Relaxed structures from a DFT study of these cases:
- tetrakis(dimethylamido)titanium adsorbed on a full inhibitor layer of (dimethylamino)trimethylsilane (bound by SiMe3(NMe2) → SiC5H14N* + ½ H2; 1.9 per nm²) on bare Ru(0001)
- the reaction Ti(NMe2)4 → Ti(NMe2)3* + NMe2* (Ti(NMe2)4 = tetrakis(dimethylamido)titanium) at a full inhibitor layer of (dimethylamino)trimethylsilane (bound by SiMe3(NMe2) → SiC5H14N* + ½ H2; 1.9 per nm²) on bare Ru(0001)
- the reaction Ti(NMe2)4 → C8H23N4Ti* + H* (by C-H scission; Ti(NMe2)4 = tetrakis(dimethylamido)titanium) at a full inhibitor layer of (dimethylamino)trimethylsilane (bound by SiMe3(NMe2) → SiC5H14N* + ½ H2; 1.9 per nm²) on bare Ru(0001)
- the reaction [C5H14NSi]* + Ti(NMe2)4 → NMe2* + [C5H14NSi]Ti(NMe2)3* (Ti(NMe2)4 = tetrakis(dimethylamido)titanium) at a full inhibitor layer of (dimethylamino)trimethylsilane (bound by SiMe3(NMe2) → SiC5H14N* + ½ H2; 1.9 per nm²) on bare Ru(0001)
- tetrakis(dimethylamido)titanium adsorbed on a full inhibitor layer of (dimethylamino)trimethylsilane (bound by SiMe3(NMe2) → SiC5H14N* + ½ H2; 1.9 per nm²), less one molecule per cell, on bare Ru(0001)
- the reaction Ti(NMe2)4 → C8H23N4Ti* + H* (by C-H scission; Ti(NMe2)4 = tetrakis(dimethylamido)titanium) at a full inhibitor layer of (dimethylamino)trimethylsilane (bound by SiMe3(NMe2) → SiC5H14N* + ½ H2; 1.9 per nm²), less one molecule per cell, on bare Ru(0001)

They can include metastable forms and reference structures, such as a clean host or a free molecule. Learned potentials proposed many of the starting structures, and made any amorphous part.

A slab (C15H42N3Ru100Si3), relaxed in r2SCAN+rVV10 with the first 50 atoms held:
163
Lattice="13.485 0 0 -6.7425 11.6784 0 0 0 25" pbc="T T F"
Ru 0 1.557 6
Ru 2.697 1.557 6
Ru 5.394 1.557 6
Ru 8.091 1.557 6
Ru 10.788 1.557 6
Ru -1.349 3.893 6
Ru 1.348 3.893 6
Ru 4.045 3.893 6
Ru 6.742 3.893 6
Ru 9.439 3.893 6
Ru -2.697 6.229 6
Ru 0 6.229 6
Ru 2.697 6.229 6
Ru 5.394 6.229 6
Ru 8.091 6.229 6
Ru -4.046 8.564 6
Ru -1.349 8.564 6
Ru 1.348 8.564 6
Ru 4.045 8.564 6
Ru 6.742 8.564 6
Ru -5.394 10.9 6
Ru -2.697 10.9 6
Ru 0 10.9 6
Ru 2.697 10.9 6
Ru 5.394 10.9 6
Ru 1.348 0.779 8.126
Ru 4.045 0.779 8.126
Ru 6.742 0.779 8.126
Ru 9.439 0.779 8.126
Ru 12.136 0.779 8.126
Ru 0 3.114 8.126
Ru 2.697 3.114 8.126
Ru 5.394 3.114 8.126
Ru 8.091 3.114 8.126
Ru 10.788 3.114 8.126
Ru -1.349 5.45 8.126
Ru 1.348 5.45 8.126
Ru 4.045 5.45 8.126
Ru 6.742 5.45 8.126
Ru 9.439 5.45 8.126
Ru -2.697 7.786 8.126
Ru 0 7.786 8.126
Ru 2.697 7.786 8.126
Ru 5.394 7.786 8.126
Ru 8.091 7.786 8.126
Ru -4.046 10.121 8.126
Ru -1.349 10.121 8.126
Ru 1.348 10.121 8.126
Ru 4.045 10.121 8.126
Ru 6.742 10.121 8.126
Ru -0.001 1.559 10.249
Ru 8.096 1.554 10.236
Ru 10.785 1.555 10.246
Ru -1.347 3.893 10.248
Ru 4.045 3.89 10.247
Ru 4.038 8.563 10.247
Ru -5.398 10.919 10.223
Ru -2.7 10.896 10.244
Ru 2.688 1.561 10.253
Ru 5.414 1.562 10.262
Ru 1.348 3.893 10.252
Ru 6.738 3.9 10.252
Ru 9.445 3.894 10.257
Ru -2.697 6.226 10.256
Ru 0 6.225 10.251
Ru 2.695 6.223 10.251
Ru 5.401 6.227 10.263
Ru 8.075 6.232 10.255
Ru -1.346 8.55 10.254
Ru -4.056 8.563 10.255
Ru 1.348 8.568 10.255
Ru 6.738 8.566 10.253
Ru 0.018 10.898 10.253
Ru 2.688 10.899 10.263
Ru 5.39 10.899 10.264
Ru 4.069 0.815 12.291
Ru 9.449 0.798 12.295
Ru 12.081 0.776 12.304
Ru 0.002 3.124 12.316
Ru 2.699 3.117 12.296
Ru 5.368 3.123 12.291
Ru 8.1 3.077 12.283
Ru 10.781 3.11 12.293
Ru -1.356 5.446 12.302
Ru 1.36 5.447 12.3
Ru 4.011 5.44 12.291
Ru 9.472 5.428 12.276
Ru -0.002 7.741 12.3
Ru -2.678 7.784 12.292
Ru 2.713 7.751 12.281
Ru 5.366 7.794 12.306
Ru 8.133 7.764 12.345
Ru -4.062 10.142 12.297
Ru -1.359 10.123 12.288
Ru 4.05 10.116 12.287
Ru 6.748 10.142 12.322
Ru 6.714 0.74 12.351
Ru 1.345 0.781 12.367
Ru 6.741 5.424 12.395
Ru 1.382 10.092 12.405
C -5.366 11.112 14.025
H -1.506 10.503 14.141
C -1.054 11.576 14.06
H 7.256 10.375 14.222
H -4.42 10.481 14.21
H -0.326 2.949 14.383
C 8.609 7.599 14.438
H 4.868 0.51 14.483
H 7.795 3.375 14.514
H 4.938 7.618 14.546
H 11.79 0.855 14.648
H -3.977 6.993 14.64
N 6.835 5.251 14.677
H 1.441 7.844 14.716
N 1.326 9.955 14.725
H 5.44 3.668 14.815
H 8.904 4.749 14.76
H -0.215 8.483 14.763
H 4.728 5.282 14.939
H -4.655 8.588 14.853
H 3.298 9.24 14.879
C 7.93 4.338 15.038
H 3.154 11.001 14.96
H 8.753 1.424 15.108
C 0.805 8.632 15.136
H 3.142 2.057 15.168
C 5.591 4.677 15.225
C 2.695 10.064 15.271
Si 0.274 11.3 15.34
Si 7.201 6.886 15.376
C 5.608 7.855 15.394
H 5.797 8.93 15.354
C 0.007 2.813 15.455
H 1.005 3.24 15.54
Si 1.341 0.391 15.672
C 12.131 0.874 15.714
N -0.035 1.437 15.848
C 8.076 1.05 15.88
C 2.87 1.404 16.002
H -0.704 3.415 16.033
H 7.929 4.121 16.115
H 5.355 11.526 16.086
H 3.714 0.742 16.211
H 7.413 1.867 16.174
H 0.798 8.527 16.229
H 11.39 1.472 16.259
H 5.641 4.598 16.322
H 5.032 7.638 16.3
H 2.692 9.998 16.371
H -1.299 9.923 16.749
H 8.657 0.766 16.763
H 2.705 2.016 16.894
H -4.686 10.073 16.949
H 7.043 10.169 16.948
C -0.562 10.711 16.92
C -5.53 10.766 17.018
C 7.677 6.631 17.181
H 8.657 6.163 17.293
H -1.084 11.56 17.372
H 6.949 6.042 17.746
H 7.733 7.614 17.659
H 0.155 10.348 17.662
H -5.508 11.228 18.008

A slab (C18H52N6Ru100Si2Ti), relaxed in r2SCAN+rVV10 with the first 50 atoms held:
179
Lattice="13.485 0 0 -6.7425 11.6784 0 0 0 27.5" pbc="T T F"
Ru 0 1.557 6
Ru 2.697 1.557 6
Ru 5.394 1.557 6
Ru 8.091 1.557 6
Ru 10.788 1.557 6
Ru -1.349 3.893 6
Ru 1.348 3.893 6
Ru 4.045 3.893 6
Ru 6.742 3.893 6
Ru 9.439 3.893 6
Ru -2.697 6.229 6
Ru 0 6.229 6
Ru 2.697 6.229 6
Ru 5.394 6.229 6
Ru 8.091 6.229 6
Ru -4.046 8.564 6
Ru -1.349 8.564 6
Ru 1.348 8.564 6
Ru 4.045 8.564 6
Ru 6.742 8.564 6
Ru -5.394 10.9 6
Ru -2.697 10.9 6
Ru 0 10.9 6
Ru 2.697 10.9 6
Ru 5.394 10.9 6
Ru 1.348 0.779 8.126
Ru 4.045 0.779 8.126
Ru 6.742 0.779 8.126
Ru 9.439 0.779 8.126
Ru 12.136 0.779 8.126
Ru 0 3.114 8.126
Ru 2.697 3.114 8.126
Ru 5.394 3.114 8.126
Ru 8.091 3.114 8.126
Ru 10.788 3.114 8.126
Ru -1.349 5.45 8.126
Ru 1.348 5.45 8.126
Ru 4.045 5.45 8.126
Ru 6.742 5.45 8.126
Ru 9.439 5.45 8.126
Ru -2.697 7.786 8.126
Ru 0 7.786 8.126
Ru 2.697 7.786 8.126
Ru 5.394 7.786 8.126
Ru 8.091 7.786 8.126
Ru -4.046 10.121 8.126
Ru -1.349 10.121 8.126
Ru 1.348 10.121 8.126
Ru 4.045 10.121 8.126
Ru 6.742 10.121 8.126
Ru 2.69 1.56 10.25
Ru 8.091 1.557 10.238
Ru 10.792 1.552 10.241
Ru -1.335 3.896 10.247
Ru 6.74 3.901 10.228
Ru 9.44 3.896 10.239
Ru -2.698 6.227 10.246
Ru 0.004 6.23 10.239
Ru 2.696 6.232 10.246
Ru -4.057 8.552 10.235
Ru -1.342 8.567 10.249
Ru 4.055 8.559 10.249
Ru -5.403 10.912 10.249
Ru 0.008 1.573 10.257
Ru 5.389 1.555 10.258
Ru 1.34 3.889 10.252
Ru 4.047 3.903 10.252
Ru 5.41 6.234 10.266
Ru 8.074 6.229 10.261
Ru 6.742 8.543 10.276
Ru 1.349 8.582 10.278
Ru -2.69 10.889 10.261
Ru 0.004 10.887 10.256
Ru 2.691 10.888 10.261
Ru 5.392 10.894 10.252
Ru 4.035 0.789 12.283
Ru 6.738 0.807 12.265
Ru 9.483 0.797 12.272
Ru 12.116 0.75 12.274
Ru 2.719 3.137 12.294
Ru 5.373 3.09 12.287
Ru 8.124 3.085 12.257
Ru 10.766 3.125 12.272
Ru 4.005 5.441 12.273
Ru 9.485 5.428 12.266
Ru -1.361 5.476 12.276
Ru 1.368 5.474 12.279
Ru -2.671 7.766 12.275
Ru 0.009 7.765 12.3
Ru 2.68 7.784 12.286
Ru -4.056 10.127 12.259
Ru 4.049 10.141 12.291
Ru 6.706 10.137 12.274
Ru 1.331 0.784 12.364
Ru -0.029 3.146 12.395
Ru 8.129 7.751 12.44
Ru -1.378 10.146 12.365
Ru 1.352 10.174 12.421
Ru 6.777 5.362 12.473
Ru 5.36 7.798 12.475
H -4.188 9.92 14.297
H 5.806 2.98 14.392
C 1.216 0.706 14.511
H 7.003 0.869 14.521
H -2.831 7.897 14.465
H 7.541 9.819 14.543
C -1.638 10.507 14.475
H 8.786 0.943 14.573
H 11.092 3.249 14.562
H 2.815 3.802 14.618
N 6.89 4.802 14.571
H 2.957 7.465 14.629
H 0.345 7.563 14.64
N 8.529 7.963 14.581
H 8.25 3.176 14.682
N -0.279 3.265 14.709
H -1.056 5.23 14.74
N 5.072 7.755 14.66
H -1.793 11.575 14.707
H 0.381 0.054 14.8
H 9.003 4.758 14.772
H 3.898 6.006 14.753
Ti 6.841 6.821 14.768
C -4.996 9.382 14.845
H 5.116 9.881 14.839
N 1.251 10.671 14.768
H 2.136 0.237 14.886
H 11.827 1.656 14.858
H 4.833 4.398 14.858
H 0.706 5.134 14.874
H -3.597 6.376 14.943
H -2.513 9.997 14.879
C 7.902 0.439 14.994
C 5.803 3.932 14.986
C -3.673 7.455 15.048
H 3.322 10.761 14.985
C 11.896 2.719 15.105
C 8.12 4.199 15.083
C 3.874 7.048 15.087
C -0.227 4.657 15.184
H 2.614 9.172 15.296
Si 1.034 2.26 15.448
C 5.29 8.984 15.443
C 2.477 10.236 15.437
Si -0.22 9.896 15.456
C 2.584 3.283 15.561
C 0.035 8.051 15.576
H 3.424 2.618 15.784
H 6.316 9.033 15.813
H -0.896 7.577 15.899
H -4.808 9.634 15.902
H 5.919 3.611 16.031
H 7.858 0.678 16.068
H -3.491 7.73 16.098
H 11.716 2.859 16.181
H 8.087 4.142 16.181
H 3.755 7.073 16.178
H -0.321 4.711 16.28
H 0.796 7.821 16.33
H 4.656 8.995 16.334
H 2.522 4.038 16.35
H 2.455 10.463 16.514
N 6.902 6.723 16.764
H 5.255 5.401 16.894
C 0.53 1.893 17.228
H 8.379 8.166 17.186
H -0.303 1.19 17.291
C -0.392 10.458 17.252
H -0.667 11.511 17.342
C 5.952 5.945 17.529
H 1.383 1.43 17.733
C 7.634 7.555 17.688
H -1.2 9.879 17.71
H 0.265 2.787 17.801
H 0.504 10.285 17.857
H 6.449 5.211 18.187
H 5.349 6.592 18.19
H 6.966 8.237 18.243
H 8.159 6.952 18.448

A slab (C18H52N6Ru100Si2Ti), relaxed in r2SCAN+rVV10 with the first 50 atoms held:
179
Lattice="13.485 0 0 -6.7425 11.6784 0 0 0 27.5" pbc="T T F"
Ru 0 1.557 6
Ru 2.697 1.557 6
Ru 5.394 1.557 6
Ru 8.091 1.557 6
Ru 10.788 1.557 6
Ru -1.349 3.893 6
Ru 1.348 3.893 6
Ru 4.045 3.893 6
Ru 6.742 3.893 6
Ru 9.439 3.893 6
Ru -2.697 6.229 6
Ru 0 6.229 6
Ru 2.697 6.229 6
Ru 5.394 6.229 6
Ru 8.091 6.229 6
Ru -4.046 8.564 6
Ru -1.349 8.564 6
Ru 1.348 8.564 6
Ru 4.045 8.564 6
Ru 6.742 8.564 6
Ru -5.394 10.9 6
Ru -2.697 10.9 6
Ru 0 10.9 6
Ru 2.697 10.9 6
Ru 5.394 10.9 6
Ru 1.348 0.779 8.126
Ru 4.045 0.779 8.126
Ru 6.742 0.779 8.126
Ru 9.439 0.779 8.126
Ru 12.136 0.779 8.126
Ru 0 3.114 8.126
Ru 2.697 3.114 8.126
Ru 5.394 3.114 8.126
Ru 8.091 3.114 8.126
Ru 10.788 3.114 8.126
Ru -1.349 5.45 8.126
Ru 1.348 5.45 8.126
Ru 4.045 5.45 8.126
Ru 6.742 5.45 8.126
Ru 9.439 5.45 8.126
Ru -2.697 7.786 8.126
Ru 0 7.786 8.126
Ru 2.697 7.786 8.126
Ru 5.394 7.786 8.126
Ru 8.091 7.786 8.126
Ru -4.046 10.121 8.126
Ru -1.349 10.121 8.126
Ru 1.348 10.121 8.126
Ru 4.045 10.121 8.126
Ru 6.742 10.121 8.126
Ru 2.696 1.572 10.216
Ru 10.791 1.559 10.236
Ru -1.345 3.889 10.248
Ru 4.04 3.899 10.244
Ru 6.746 3.907 10.238
Ru 0.002 6.223 10.239
Ru 2.698 6.229 10.248
Ru -4.053 8.557 10.233
Ru 4.053 8.559 10.244
Ru -5.403 10.89 10.246
Ru 0.016 10.891 10.215
Ru 5.39 10.897 10.245
Ru -0.003 1.568 10.256
Ru 5.397 1.558 10.273
Ru 8.088 1.555 10.26
Ru 1.341 3.891 10.259
Ru 9.436 3.894 10.25
Ru -2.701 6.229 10.253
Ru 5.409 6.236 10.265
Ru 8.078 6.242 10.267
Ru 6.745 8.547 10.267
Ru -1.348 8.565 10.259
Ru 1.352 8.573 10.257
Ru -2.699 10.905 10.265
Ru 2.687 10.89 10.251
Ru 12.12 0.744 12.279
Ru 1.354 0.767 12.298
Ru 4.017 0.807 12.3
Ru 6.758 0.769 12.33
Ru 9.476 0.8 12.29
Ru 5.405 3.108 12.283
Ru 8.116 3.086 12.281
Ru 10.75 3.12 12.28
Ru 3.995 5.433 12.272
Ru 9.48 5.422 12.271
Ru -1.359 5.463 12.284
Ru 1.373 5.476 12.29
Ru 0.006 7.734 12.294
Ru -2.656 7.773 12.284
Ru 2.669 7.792 12.291
Ru -4.034 10.12 12.277
Ru -1.34 10.122 12.313
Ru 4.006 10.143 12.279
Ru 6.73 10.159 12.27
Ru -0.04 3.134 12.385
Ru 2.684 3.11 12.354
Ru 6.768 5.404 12.441
Ru 5.362 7.823 12.432
Ru 1.349 10.115 12.399
Ru 8.142 7.803 12.501
C 0.072 10.811 13.976
H 1.715 0.879 14.141
C 2.451 1.787 14.057
H -1.052 10.457 14.112
H 6.721 0.275 14.191
H 5.68 3.161 14.407
H -3.894 9.95 14.414
H 3.38 1.351 14.495
H -2.754 7.894 14.521
N 6.772 4.977 14.575
N 5.143 8.086 14.572
N 8.618 8.067 14.615
H 5.99 10.033 14.621
H 11.438 2.154 14.721
N -0.144 3.068 14.723
H 4.682 4.63 14.655
H 3.044 7.973 14.694
H 12.792 1.012 14.781
H 8.015 3.266 14.765
H -3.608 6.365 14.795
Ti 6.852 7.023 14.756
H -5.642 10.04 14.792
H 9.012 0.631 14.927
C 5.625 4.158 14.927
H -1.736 4.437 14.858
H 8.868 4.801 14.874
H -0.135 5.185 14.942
H 3.88 6.425 14.897
H 4.249 9.969 14.916
C -3.625 7.425 15.036
C -4.737 9.473 14.983
C -1.052 1.982 15.148
C 7.94 4.303 15.148
H 2.228 5.18 15.081
C 3.937 7.485 15.131
C 5.203 9.448 15.103
Si 1.545 2.802 15.336
C -0.721 4.322 15.258
H 0.996 7.782 15.287
H -0.724 8.087 15.442
Si 0.493 10.193 15.708
C 9.309 0.306 15.932
C 2.229 4.442 15.887
C 0.255 8.349 15.855
H 10.405 0.333 15.969
H 5.619 3.902 15.997
H -4.45 9.598 16.037
H -3.447 7.557 16.113
H 12.344 1.941 16.242
H 3.253 4.312 16.242
H 7.855 4.261 16.244
H 3.89 7.631 16.218
H 5.382 9.423 16.189
N 2.098 10.639 16.196
H -0.779 4.296 16.357
H -1.796 10.728 16.559
H 1.074 0.749 16.717
H 8.936 1.046 16.662
H 1.641 4.831 16.724
N 6.899 7.017 16.739
H 6.03 0.423 16.787
H 5.161 5.809 16.789
C -0.777 11.01 16.841
C 1.451 1.758 16.901
H 0.272 8.019 16.898
H 2.464 1.658 17.304
H 8.518 8.261 17.256
C 5.896 6.255 17.456
C 2.554 10.161 17.489
H 3.649 10.203 17.54
H 2.255 9.123 17.645
H 0.836 2.213 17.682
C 7.749 7.652 17.717
H -0.633 10.72 17.886
H 6.349 5.442 18.05
H 5.342 6.891 18.167
H 2.166 10.76 18.329
H 8.251 6.909 18.36
H 7.169 8.304 18.391

A slab (C10H28N2Ru100Si2), relaxed in r2SCAN+rVV10 with the first 50 atoms held:
142
Lattice="13.485 0 0 -6.7425 11.6784 0 0 0 25" pbc="T T F"
Ru 0 1.557 6
Ru 2.697 1.557 6
Ru 5.394 1.557 6
Ru 8.091 1.557 6
Ru 10.788 1.557 6
Ru -1.349 3.893 6
Ru 1.348 3.893 6
Ru 4.045 3.893 6
Ru 6.742 3.893 6
Ru 9.439 3.893 6
Ru -2.697 6.229 6
Ru 0 6.229 6
Ru 2.697 6.229 6
Ru 5.394 6.229 6
Ru 8.091 6.229 6
Ru -4.046 8.564 6
Ru -1.349 8.564 6
Ru 1.348 8.564 6
Ru 4.045 8.564 6
Ru 6.742 8.564 6
Ru -5.394 10.9 6
Ru -2.697 10.9 6
Ru 0 10.9 6
Ru 2.697 10.9 6
Ru 5.394 10.9 6
Ru 1.348 0.779 8.126
Ru 4.045 0.779 8.126
Ru 6.742 0.779 8.126
Ru 9.439 0.779 8.126
Ru 12.136 0.779 8.126
Ru 0 3.114 8.126
Ru 2.697 3.114 8.126
Ru 5.394 3.114 8.126
Ru 8.091 3.114 8.126
Ru 10.788 3.114 8.126
Ru -1.349 5.45 8.126
Ru 1.348 5.45 8.126
Ru 4.045 5.45 8.126
Ru 6.742 5.45 8.126
Ru 9.439 5.45 8.126
Ru -2.697 7.786 8.126
Ru 0 7.786 8.126
Ru 2.697 7.786 8.126
Ru 5.394 7.786 8.126
Ru 8.091 7.786 8.126
Ru -4.046 10.121 8.126
Ru -1.349 10.121 8.126
Ru 1.348 10.121 8.126
Ru 4.045 10.121 8.126
Ru 6.742 10.121 8.126
Ru 2.692 1.567 10.215
Ru 1.345 3.894 10.249
Ru 4.047 3.901 10.245
Ru 6.748 3.897 10.245
Ru -0.005 6.221 10.243
Ru 8.094 6.228 10.248
Ru -4.043 8.563 10.248
Ru -1.343 8.575 10.242
Ru 4.041 8.568 10.243
Ru -5.402 10.896 10.247
Ru -0.007 10.889 10.2
Ru -0.007 1.567 10.273
Ru 5.397 1.563 10.263
Ru 8.093 1.553 10.258
Ru 10.79 1.557 10.254
Ru -1.347 3.893 10.258
Ru 9.441 3.893 10.262
Ru -2.698 6.228 10.257
Ru 2.7 6.233 10.25
Ru 5.401 6.227 10.258
Ru 1.352 8.585 10.258
Ru 6.744 8.567 10.251
Ru -2.691 10.904 10.254
Ru 2.686 10.89 10.269
Ru 5.385 10.896 10.262
Ru 1.353 0.762 12.314
Ru 4.01 0.814 12.313
Ru 6.73 0.798 12.323
Ru 9.475 0.829 12.305
Ru 12.124 0.779 12.293
Ru 2.704 3.103 12.326
Ru 5.429 3.149 12.294
Ru 8.102 3.111 12.304
Ru 10.763 3.111 12.304
Ru 4.049 5.436 12.289
Ru 6.749 5.44 12.306
Ru -1.373 5.484 12.296
Ru 1.371 5.493 12.277
Ru 9.438 5.45 12.302
Ru -0.001 7.744 12.292
Ru -2.681 7.806 12.305
Ru 2.67 7.76 12.29
Ru 5.421 7.762 12.289
Ru 8.106 7.789 12.302
Ru -4.033 10.083 12.297
Ru 6.782 10.123 12.285
Ru -0.002 3.162 12.394
Ru -1.412 10.095 12.362
Ru 4.092 10.088 12.41
Ru 1.374 10.104 12.491
C -0.11 10.851 13.73
H 6.734 0.355 14.044
C 2.554 1.726 14
H 1.737 0.916 14.18
H 3.471 1.244 14.425
H 4.065 7.678 14.637
N 4.196 9.798 14.612
N 0.177 3.35 14.718
H 5.723 8.334 14.694
Si 2.368 10.049 14.655
H -0.377 10.502 14.734
H 2.783 5.289 14.811
H 0.432 5.464 14.789
H 11.711 2.566 14.907
H -1.25 4.905 14.857
H 11.415 0.125 14.981
H -0.469 1.376 15.038
C 4.685 8.482 15.04
H 6.065 10.702 14.953
H 9.203 0.852 15.218
Si 1.891 2.973 15.236
C -0.225 4.691 15.192
C -0.771 2.385 15.309
H 1.927 7.66 15.342
C 5.019 10.814 15.269
H 3.94 4.24 15.614
C 2.881 4.517 15.578
C 1.713 8.651 15.75
C 2.181 11.601 15.725
H 0.624 8.732 15.814
H 7.881 0.028 16.028
H 4.686 8.402 16.136
H -0.208 4.742 16.291
H -0.806 2.474 16.402
H 4.969 10.716 16.362
H 2.604 4.938 16.55
H 2.776 11.514 16.639
H 1.326 1.115 16.842
H 2.12 8.71 16.765
C 1.804 2.095 16.895
H 2.829 1.941 17.246
H 1.289 2.687 17.657

A slab (C10H28N2Ru100Si2), relaxed in r2SCAN+rVV10 with the first 50 atoms held:
142
Lattice="13.485 0 0 -6.7425 11.6784 0 0 0 25" pbc="T T F"
Ru 0 1.557 6
Ru 2.697 1.557 6
Ru 5.394 1.557 6
Ru 8.091 1.557 6
Ru 10.788 1.557 6
Ru -1.349 3.893 6
Ru 1.348 3.893 6
Ru 4.045 3.893 6
Ru 6.742 3.893 6
Ru 9.439 3.893 6
Ru -2.697 6.229 6
Ru 0 6.229 6
Ru 2.697 6.229 6
Ru 5.394 6.229 6
Ru 8.091 6.229 6
Ru -4.046 8.564 6
Ru -1.349 8.564 6
Ru 1.348 8.564 6
Ru 4.045 8.564 6
Ru 6.742 8.564 6
Ru -5.394 10.9 6
Ru -2.697 10.9 6
Ru 0 10.9 6
Ru 2.697 10.9 6
Ru 5.394 10.9 6
Ru 1.348 0.779 8.126
Ru 4.045 0.779 8.126
Ru 6.742 0.779 8.126
Ru 9.439 0.779 8.126
Ru 12.136 0.779 8.126
Ru 0 3.114 8.126
Ru 2.697 3.114 8.126
Ru 5.394 3.114 8.126
Ru 8.091 3.114 8.126
Ru 10.788 3.114 8.126
Ru -1.349 5.45 8.126
Ru 1.348 5.45 8.126
Ru 4.045 5.45 8.126
Ru 6.742 5.45 8.126
Ru 9.439 5.45 8.126
Ru -2.697 7.786 8.126
Ru 0 7.786 8.126
Ru 2.697 7.786 8.126
Ru 5.394 7.786 8.126
Ru 8.091 7.786 8.126
Ru -4.046 10.121 8.126
Ru -1.349 10.121 8.126
Ru 1.348 10.121 8.126
Ru 4.045 10.121 8.126
Ru 6.742 10.121 8.126
Ru 2.693 1.568 10.22
Ru 4.045 3.896 10.247
Ru 6.744 3.897 10.248
Ru 8.09 6.23 10.25
Ru -4.046 8.563 10.249
Ru -1.351 8.571 10.246
Ru 4.048 8.563 10.245
Ru -5.399 10.892 10.249
Ru -0.008 10.892 10.219
Ru 2.697 10.894 10.25
Ru -0.005 1.564 10.264
Ru 5.397 1.56 10.263
Ru 8.085 1.557 10.255
Ru 10.788 1.559 10.251
Ru -1.348 3.89 10.257
Ru 1.344 3.896 10.254
Ru 9.437 3.892 10.26
Ru -2.697 6.23 10.261
Ru 0 6.225 10.251
Ru 2.699 6.233 10.253
Ru 5.396 6.231 10.256
Ru 1.353 8.566 10.255
Ru 6.74 8.563 10.255
Ru -2.694 10.899 10.256
Ru 5.392 10.898 10.258
Ru 12.114 0.748 12.297
Ru 1.357 0.758 12.306
Ru 4.018 0.811 12.312
Ru 6.738 0.78 12.333
Ru 9.473 0.8 12.294
Ru 2.695 3.097 12.333
Ru 5.425 3.142 12.297
Ru 8.09 3.114 12.307
Ru 10.749 3.116 12.298
Ru 4.051 5.446 12.296
Ru -1.371 5.472 12.299
Ru 1.368 5.488 12.29
Ru 6.741 5.451 12.308
Ru 9.438 5.452 12.3
Ru 0.003 7.744 12.298
Ru -2.69 7.795 12.302
Ru 2.708 7.78 12.302
Ru 5.394 7.784 12.307
Ru 8.093 7.788 12.306
Ru -4.039 10.082 12.297
Ru 1.359 10.113 12.327
Ru 4.052 10.117 12.304
Ru 6.741 10.111 12.301
Ru -0.018 3.144 12.391
Ru -1.347 10.11 12.366
C -0.1 10.809 13.948
C 2.528 1.739 14.015
H 6.72 0.26 14.202
H 1.762 0.877 14.173
H 0.977 10.429 14.175
H 3.466 1.313 14.445
N 0.025 3.156 14.696
H 11.614 2.23 14.814
H 2.434 5.324 14.822
H -0.508 1.099 14.859
H -1.541 4.563 14.897
H 0.084 5.275 14.894
H -0.569 7.755 15.135
C -0.858 2.077 15.201
Si 1.753 2.925 15.246
C -0.508 4.428 15.241
H -3.093 9.229 15.158
H -3.21 10.972 15.341
H 3.68 4.371 15.604
C 2.6 4.55 15.578
Si -0.85 10.147 15.592
H 0.957 8.412 15.725
C -2.708 10.081 15.725
C -0.126 8.45 15.86
H 8.275 0.515 16.242
H 5.982 1.583 16.312
H -0.9 2.08 16.297
H -0.51 4.414 16.341
H 2.296 4.941 16.554
H 1.355 1.019 16.844
H -2.989 9.952 16.776
H 1.683 10.501 16.752
N -0.286 11.24 16.821
C 1.707 2.05 16.908
H -0.368 8.092 16.864
C 1.15 11.434 16.943
H 4.659 0.626 17.021
C 5.735 0.801 17.052
H 2.725 2.03 17.308
H 1.09 2.58 17.639
H 8.145 0.084 17.956
H 5.981 1.2 18.042
